Relaxed point defects in Sb2PdSc2 (R3m)

Each is one defect in a periodic cell, named by the atoms that it adds and removes. Nearby atoms may have rearranged, and its site needn't be the most stable one. Unless it was free, the lattice is the bulk crystal's, which may come from another functional.

One interstitial H atom (HPd8Sb16Sc16), relaxed in r2SCAN+rVV10 with the lattice free:
41
Lattice="-4.3081 -7.5622 -0.0005 -13.0112 -7.5121 -0.001 21.6846 12.5196 -14.0151" pbc="T T T"
H 19.039 10.988 -13.49
Sc 17.519 10.111 -12.554
Sc 8.674 2.476 -12.401
Sc 15.187 6.218 -12.4
Sc 10.806 6.235 -12.327
Pd 6.536 1.192 -11.318
Pd 8.649 4.99 -11.301
Pd 13.007 5.008 -11.318
Pd 15.195 8.769 -11.339
Sb 4.33 -0.029 -10.359
Sb 6.468 3.731 -10.37
Sb 10.846 3.709 -10.358
Sb 13.019 7.512 -10.353
Sc -0.006 -2.539 -8.589
Sc 2.163 1.245 -8.601
Sc 6.505 1.209 -8.588
Sc 8.666 5 -8.585
Sb 4.329 2.496 -7.052
Sb 2.177 -1.28 -7.049
Sb 8.686 2.469 -7.048
Sb 10.837 6.253 -7.012
Sc 6.51 3.755 -5.38
Sc -2.149 -3.777 -5.349
Sc -0.006 -0.007 -5.346
Sc 4.361 -0.029 -5.349
Pd -4.324 -5.042 -4.32
Pd 2.178 -1.28 -4.319
Pd 4.338 2.501 -4.33
Pd -2.183 -1.265 -4.248
Sb 2.158 1.242 -3.352
Sb -6.503 -6.3 -3.346
Sb -4.37 -2.527 -3.341
Sb -0.001 -2.538 -3.346
Sc -10.853 -8.82 -1.58
Sc -8.621 -4.981 -1.609
Sc -4.358 -5.045 -1.58
Sc -2.294 -1.328 -1.364
Sb -15.125 -11.493 -0.057
Sb -8.809 -7.408 -0.057
Sb -6.48 -3.745 -0.023
Sb -0.011 -0.01 -0.038
